Relaxed structures: Im-3m Na(110) on Pm-3n Nb3Pt(110)

6 cells of Na(110) on 2 of Nb3Pt(110), with [1-1-1] along [1-10]; the film is strained by +0.7% and +0.7% in the plane and −0.4% along its normal. The learned potential PET-MAD placed the film on the substrate, for up to three pairs of terminations. DFT then relaxed up to 6 Å on each side of the interface, with the rest of the substrate held and the rest of the film rigid, and the same atoms of each slab alone.

The interface (Na24Nb48Pt16), relaxed in r2SCAN+rVV10:
88
Lattice="0 7.2961 0 -10.3182 0 0 0 0 38.4" pbc="T T F"
Nb -5.161 4.402 7.157
Nb -0.002 4.402 7.157
Nb -7.74 6.551 7.152
Nb -2.581 6.551 7.152
Nb -9.027 1.82 8.02
Nb -6.449 1.823 8.015
Nb -3.868 1.82 8.02
Nb -1.29 1.823 8.015
Nb -7.738 4.573 8.664
Nb -2.579 4.573 8.664
Nb -5.159 6.372 8.665
Nb 0 6.372 8.665
Pt -5.159 3.697 9.82
Pt 0 3.697 9.82
Pt -7.738 7.244 9.825
Pt -2.579 7.244 9.825
Nb -5.161 0.901 10.588
Nb -0.002 0.901 10.588
Nb -7.743 2.747 10.588
Nb -2.584 2.747 10.588
Nb -9.025 5.467 11.54
Nb -6.445 5.47 11.541
Nb -3.866 5.467 11.54
Nb -1.286 5.47 11.541
Nb -7.739 0.912 12.448
Nb -2.58 0.912 12.448
Nb -5.159 2.736 12.448
Nb 0 2.736 12.448
Pt -5.159 0 13.36
Pt 0 0 13.36
Pt -7.739 3.648 13.36
Pt -2.58 3.648 13.36
Nb -5.159 4.56 14.272
Nb 0 4.56 14.272
Nb -7.739 6.384 14.272
Nb -2.58 6.384 14.272
Nb -9.028 1.824 15.184
Nb -6.449 1.824 15.184
Nb -3.869 1.824 15.184
Nb -1.29 1.824 15.184
Nb -7.746 4.563 16.131
Nb -2.574 4.551 16.132
Nb -5.161 6.392 16.124
Nb -0.002 6.386 16.137
Pt -5.16 3.678 16.988
Pt -0.001 3.677 17.021
Pt -7.749 7.272 17.003
Pt -2.572 7.262 17.009
Nb -5.152 1.02 17.868
Nb -0.008 1 17.889
Nb -7.737 2.648 17.866
Nb -2.582 2.63 17.891
Nb -6.443 5.483 18.813
Nb -3.866 5.465 18.81
Nb -9.031 5.477 18.87
Nb -1.296 5.461 18.87
Nb -7.72 0.806 19.738
Nb -5.163 2.895 19.736
Nb -2.598 0.771 19.782
Nb -10.314 2.826 19.781
Pt -5.185 0.147 20.372
Pt -10.275 0.174 20.428
Pt -7.743 3.502 20.379
Pt -2.572 3.454 20.423
Na -0.414 5.071 22.117
Na -7.336 5.854 22.091
Na -3.849 5.509 22.158
Na -1.456 1.567 22.723
Na -8.447 1.892 22.729
Na -4.854 1.953 22.724
Na -6.474 4.468 25.423
Na -9.828 6.275 25.419
Na -2.958 3.645 25.486
Na -3.012 7.227 25.606
Na -6.467 0.808 25.665
Na -9.907 2.614 25.778
Na -1.278 1.133 28.488
Na -4.717 2.349 28.488
Na -8.157 3.565 28.488
Na -1.278 4.781 28.488
Na -4.717 5.997 28.488
Na -8.157 7.213 28.488
Na -6.437 1.137 31.432
Na -9.876 2.353 31.432
Na -2.997 3.569 31.432
Na -6.437 4.785 31.432
Na -9.876 6.001 31.432
Na -2.997 7.217 31.432

The strained slab of Im-3m Na(110) alone (Na24), relaxed in r2SCAN+rVV10:
24
Lattice="0 7.2961 0 -10.3182 0 0 0 0 22.4" pbc="T T F"
Na -1.185 1.036 6.827
Na -4.617 2.295 6.839
Na -8.084 3.453 6.816
Na -1.22 4.706 6.842
Na -4.642 5.933 6.813
Na -8.095 7.099 6.841
Na -6.407 1.102 9.7
Na -9.867 2.299 9.728
Na -2.994 3.552 9.731
Na -6.409 4.74 9.693
Na -9.841 5.935 9.708
Na -2.965 7.183 9.713
Na -1.265 1.122 12.643
Na -4.705 2.338 12.643
Na -8.144 3.554 12.643
Na -1.265 4.77 12.643
Na -4.705 5.986 12.643
Na -8.144 7.202 12.643
Na -6.424 1.126 15.586
Na -9.864 2.342 15.586
Na -2.985 3.558 15.586
Na -6.424 4.774 15.586
Na -9.864 5.99 15.586
Na -2.985 7.206 15.586

The interface (Na24Nb48Pt16), relaxed in r2SCAN+rVV10:
88
Lattice="0 7.2961 0 -10.3182 0 0 0 0 38.4" pbc="T T F"
Nb -9.027 1.826 7.261
Nb -6.449 1.814 7.26
Nb -3.868 1.826 7.261
Nb -1.29 1.814 7.26
Nb -7.733 4.58 7.968
Nb -2.574 4.58 7.968
Nb -10.315 6.351 7.973
Nb -5.156 6.351 7.973
Pt -5.163 3.736 8.763
Pt -0.004 3.736 8.763
Pt -7.745 7.199 8.761
Pt -2.586 7.199 8.761
Nb -5.164 0.879 9.736
Nb -0.005 0.879 9.736
Nb -7.743 2.762 9.736
Nb -2.584 2.762 9.736
Nb -9.023 5.465 10.662
Nb -6.443 5.473 10.664
Nb -3.864 5.465 10.662
Nb -1.284 5.473 10.664
Nb -7.745 0.902 11.519
Nb -2.586 0.902 11.519
Nb -5.163 2.745 11.521
Nb -0.004 2.745 11.521
Pt -5.159 0 12.455
Pt 0 0 12.455
Pt -7.739 3.648 12.455
Pt -2.58 3.648 12.455
Nb -5.159 4.56 13.367
Nb 0 4.56 13.367
Nb -7.739 6.384 13.367
Nb -2.58 6.384 13.367
Nb -9.028 1.824 14.279
Nb -6.449 1.824 14.279
Nb -3.869 1.824 14.279
Nb -1.29 1.824 14.279
Nb -7.739 4.56 15.191
Nb -2.58 4.56 15.191
Nb -5.159 6.384 15.191
Nb 0 6.384 15.191
Pt -7.749 0.02 16.103
Pt -10.307 3.63 16.105
Pt -5.162 3.651 16.111
Pt -2.574 7.286 16.117
Nb -0.014 0.947 17.022
Nb -5.149 0.982 17.015
Nb -7.728 2.698 17.015
Nb -2.586 2.67 17.024
Nb -9.028 5.476 17.891
Nb -6.444 5.483 17.852
Nb -3.87 5.464 17.885
Nb -1.296 5.452 17.878
Nb -7.752 0.919 18.859
Nb -2.639 0.912 18.932
Nb -10.302 2.73 18.865
Nb -5.104 2.732 18.934
Pt -5.222 0.014 19.62
Pt -7.632 3.658 19.62
Pt -0.098 7.293 19.641
Pt -2.53 3.614 19.657
Nb -5.28 4.84 20.459
Nb -2.448 6.101 20.455
Nb -8.058 6.34 20.544
Nb -9.987 4.594 20.564
Na -0.767 1.799 21.882
Na -7.34 1.924 21.963
Na -4.533 0.288 22.496
Na -3.239 3.668 22.665
Na -0.344 6.23 23.113
Na -7.274 4.881 23.168
Na -9.37 3.528 25.372
Na -8.696 0.076 25.525
Na -2.141 1.214 25.507
Na -5.608 2.544 25.52
Na -2.213 4.911 25.71
Na -5.388 6.176 25.652
Na -3.839 0.048 28.469
Na -7.278 1.264 28.469
Na -0.399 2.48 28.469
Na -3.839 3.696 28.469
Na -7.278 4.912 28.469
Na -0.399 6.128 28.469
Na -8.998 0.052 31.413
Na -2.119 1.268 31.413
Na -5.558 2.484 31.413
Na -8.998 3.7 31.413
Na -2.119 4.916 31.413
Na -5.558 6.132 31.413

The interface (Na24Nb48Pt16), relaxed in r2SCAN+rVV10:
88
Lattice="0 7.2961 0 -10.3182 0 0 0 0 38.4" pbc="T T F"
Nb -7.711 1.014 7.144
Nb -2.552 1.014 7.144
Nb -10.289 2.618 7.151
Nb -5.13 2.618 7.151
Pt -10.312 0.015 8.003
Pt -5.153 0.015 8.003
Pt -7.73 3.623 7.997
Pt -2.571 3.623 7.997
Nb -5.161 4.519 8.747
Nb -0.002 4.519 8.747
Nb -7.743 6.427 8.744
Nb -2.584 6.427 8.744
Nb -9.023 1.821 9.77
Nb -6.443 1.83 9.77
Nb -3.864 1.821 9.77
Nb -1.284 1.83 9.77
Nb -7.743 4.619 10.579
Nb -2.584 4.619 10.579
Nb -5.164 6.319 10.591
Nb -0.004 6.319 10.591
Pt -10.316 3.664 11.536
Pt -5.157 3.664 11.536
Pt -7.738 7.28 11.532
Pt -2.579 7.28 11.532
Nb -5.159 0.912 12.428
Nb 0 0.912 12.428
Nb -7.739 2.736 12.428
Nb -2.58 2.736 12.428
Nb -9.028 5.472 13.34
Nb -6.449 5.472 13.34
Nb -3.869 5.472 13.34
Nb -1.29 5.472 13.34
Nb -7.739 0.912 14.252
Nb -2.58 0.912 14.252
Nb -5.159 2.736 14.252
Nb 0 2.736 14.252
Pt -5.159 0 15.164
Pt 0 0 15.164
Pt -7.739 3.648 15.164
Pt -2.58 3.648 15.164
Nb -5.156 4.546 16.118
Nb -0.006 4.551 16.115
Nb -7.735 6.393 16.117
Nb -2.583 6.399 16.12
Nb -9.03 1.823 16.996
Nb -6.451 1.811 16.995
Nb -3.871 1.827 16.992
Nb -1.291 1.835 16.994
Nb -7.744 4.549 17.895
Nb -2.576 4.552 17.901
Nb -10.314 6.394 17.895
Nb -5.165 6.391 17.9
Pt -7.742 0.024 18.909
Pt -2.581 0.064 18.888
Pt -5.16 3.589 18.89
Pt 0.001 3.619 18.905
Nb -7.74 2.744 19.648
Nb -5.165 0.88 19.673
Nb -0.001 0.9 19.651
Nb -2.578 2.768 19.677
Nb -3.87 5.477 20.432
Nb -6.462 5.437 20.465
Nb -9.027 5.466 20.502
Nb -1.276 5.508 20.456
Na -7.819 0.73 22.096
Na -10.232 2.915 22.099
Na -5.218 2.891 22.133
Na -2.526 0.755 22.173
Na -2.526 4.336 23.25
Na -5.223 6.606 23.29
Na -7.713 4.365 23.715
Na -10.314 6.518 23.672
Na -0.547 2.512 25.641
Na -7.337 0.973 25.664
Na -4.438 3.335 25.706
Na -3.173 6.988 25.788
Na -2.161 1.034 28.518
Na -5.6 2.25 28.518
Na -9.04 3.466 28.518
Na -2.161 4.682 28.518
Na -5.6 5.898 28.518
Na -9.04 7.114 28.518
Na -7.32 1.038 31.462
Na -0.441 2.254 31.462
Na -3.88 3.47 31.462
Na -7.32 4.686 31.462
Na -0.441 5.902 31.462
Na -3.88 7.118 31.462
